Relaxed crystal structures

RbRh(SO4)2 (C2/m), relaxed in r2SCAN+rVV10:
{"group": "C2/m", "cell": {"a": 7.897, "b": 5.197, "c": 8.088, "beta": 98.41}, "sites": [["Rb", "2a", 0, 0, 0], ["Rh", "2c", 0, 0, 0.5], ["S", "4i", 0.3867, 0, 0.6892], ["O", "4i", 0.2579, 0, 0.5367], ["O", "4i", 0.3212, 0, 0.8472], ["O", "8j", 0.001, 0.2671, 0.3165]]}

RbCuO2 (Cmcm), relaxed in r2SCAN+rVV10:
{"group": "Cmcm", "cell": {"a": 4.719, "b": 11.876, "c": 5.395}, "sites": [["Rb", "4c", 0, 0.3068, 0.25], ["Cu", "4c", 0, 0.0021, 0.25], ["O", "8f", 0, 0.1024, -0.0038]]}

RbMn3O6 (C2/c), relaxed in r2SCAN+rVV10:
{"group": "C2/c", "cell": {"a": 14.264, "b": 8.632, "c": 4.939, "beta": 110.11}, "sites": [["Rb", "4e", 0, 0.7428, 0.25], ["Mn", "4c", 0.25, 0.25, 0], ["Mn", "8f", 0.2441, 0.4174, 0.505], ["O", "8f", 0.1695, 0.4313, 0.1099], ["O", "8f", 0.1772, 0.2449, 0.5874], ["O", "8f", 0.1801, 0.0811, 0.0917]]}

RbMn2AlO6 (P-31m), relaxed in r2SCAN+rVV10:
{"group": "P-31m", "cell": {"a": 4.892, "c": 6.735}, "sites": [["Rb", "1b", 0, 0, 0.5], ["Al", "1a", 0, 0, 0], ["Mn", "2c", "1/3", "2/3", 0], ["O", "6k", 0.3338, 0, 0.1445]]}

RbBeB3O6 (R3), relaxed in r2SCAN+rVV10:
{"group": "R3", "cell": {"a": 7.03, "c": 9.423}, "sites": [["Rb", "3a", 0, 0, 0.385], ["Be", "3a", 0, 0, 0.7068], ["B", "9b", 0.2275, 0.1568, 0.0306], ["O", "9b", 0.4386, 0.3108, 0.032], ["O", "9b", 0.0673, 0.2196, 0.0317]]}

RbBeB3O6 (P1), relaxed in r2SCAN+rVV10:
{"group": "P1", "cell": {"a": 7.007, "b": 7.022, "c": 3.516, "alpha": 69.73, "beta": 117.94, "gamma": 120.45}, "sites": [["Rb", "1a", 0.31, 0.6667, 0.94], ["Be", "1a", 0.6102, 0.3477, -0.2676], ["B", "1a", 0.1696, 0.176, -0.2714], ["B", "1a", 0.7803, 0.0855, -0.2852], ["B", "1a", 0.8729, 0.7887, -0.2691], ["O", "1a", 0.3811, 0.3339, -0.2766], ["O", "1a", 0.6268, 0.1385, -0.2716], ["O", "1a", 0.8185, 0.5781, -0.2668], ["O", "1a", 0.0062, 0.238, -0.2825], ["O", "1a", 0.7165, 0.8612, -0.2864], ["O", "1a", 0.0988, 0.951, -0.2603]]}

RbMn2AlO6 (C2/m), relaxed in r2SCAN+rVV10:
{"group": "C2/m", "cell": {"a": 4.9, "b": 8.478, "c": 6.869, "beta": 103.53}, "sites": [["Rb", "2d", 0, 0.5, 0.5], ["Al", "2a", 0, 0, 0], ["Mn", "4g", 0, 0.3329, 0], ["O", "4i", 0.7135, 0, 0.1452], ["O", "8j", 0.2148, 0.1667, 0.1455]]}

RbNi2AlO6 (P-31m), relaxed in r2SCAN+rVV10:
{"group": "P-31m", "cell": {"a": 4.798, "c": 6.735}, "sites": [["Rb", "1b", 0, 0, 0.5], ["Al", "1a", 0, 0, 0], ["Ni", "2c", "1/3", "2/3", 0], ["O", "6k", 0.338, 0, 0.1441]]}

RbAl(SO4)2 (P-3), relaxed in r2SCAN+rVV10:
{"group": "P-3", "cell": {"a": 4.727, "c": 8.138}, "sites": [["Rb", "1a", 0, 0, 0], ["Al", "1b", 0, 0, 0.5], ["S", "2d", "1/3", "2/3", 0.302], ["O", "2d", "1/3", "2/3", 0.124], ["O", "6g", 0.2822, 0.3488, 0.3633]]}

RbBeB3O6 (P-6), relaxed in r2SCAN+rVV10:
{"group": "P-6", "cell": {"a": 6.791, "c": 3.437}, "sites": [["Rb", "1d", "1/3", "2/3", 0.5], ["Be", "1e", "2/3", "1/3", 0], ["B", "3j", 0.2306, 0.1704, 0], ["O", "3j", 0.4444, 0.3394, 0], ["O", "3j", 0.0585, 0.2258, 0]]}

RbMn2AlO6 (R-3), relaxed in r2SCAN+rVV10:
{"group": "R-3", "cell": {"a": 4.896, "c": 20.175}, "sites": [["Rb", "3b", 0, 0, 0.5], ["Al", "3a", 0, 0, 0], ["Mn", "6c", 0, 0, 0.3317], ["O", "18f", 0.3327, -0.0024, 0.0482]]}

RbMn2AlO6 (P1), relaxed in r2SCAN+rVV10:
{"group": "P1", "cell": {"a": 4.897, "b": 4.896, "c": 6.897, "alpha": 83.14, "beta": 103.73, "gamma": 119.98}, "sites": [["Rb", "1a", 0.5007, 0.6667, 0.502], ["Al", "1a", 0.0008, 0.002, 0.002], ["Mn", "1a", 0.3312, 0.6681, 0.9963], ["Mn", "1a", 0.6665, 0.3343, 0.001], ["O", "1a", 0.3816, -0.0002, 0.1446], ["O", "1a", 0.0489, 0.3362, 0.1446], ["O", "1a", 0.7122, 0.667, 0.1443], ["O", "1a", 0.6182, 0.0024, 0.8545], ["O", "1a", 0.9496, 0.6678, 0.8546], ["O", "1a", 0.2848, 0.3343, 0.8545]]}

RbMn2AlO6 (Cm), relaxed in r2SCAN+rVV10:
{"group": "Cm", "cell": {"a": 4.897, "b": 8.475, "c": 6.9, "beta": 103.88}, "sites": [["Rb", "2a", 0.1673, 0, 0.502], ["Al", "2a", 0.9932, 0, 0.9949], ["Mn", "4b", -0.0037, 0.3331, 0.0014], ["O", "2a", 0.3773, 0, 0.1445], ["O", "4b", 0.8784, 0.1663, 0.1448], ["O", "2a", 0.6115, 0, 0.8547], ["O", "4b", 0.1143, 0.1674, 0.8545]]}
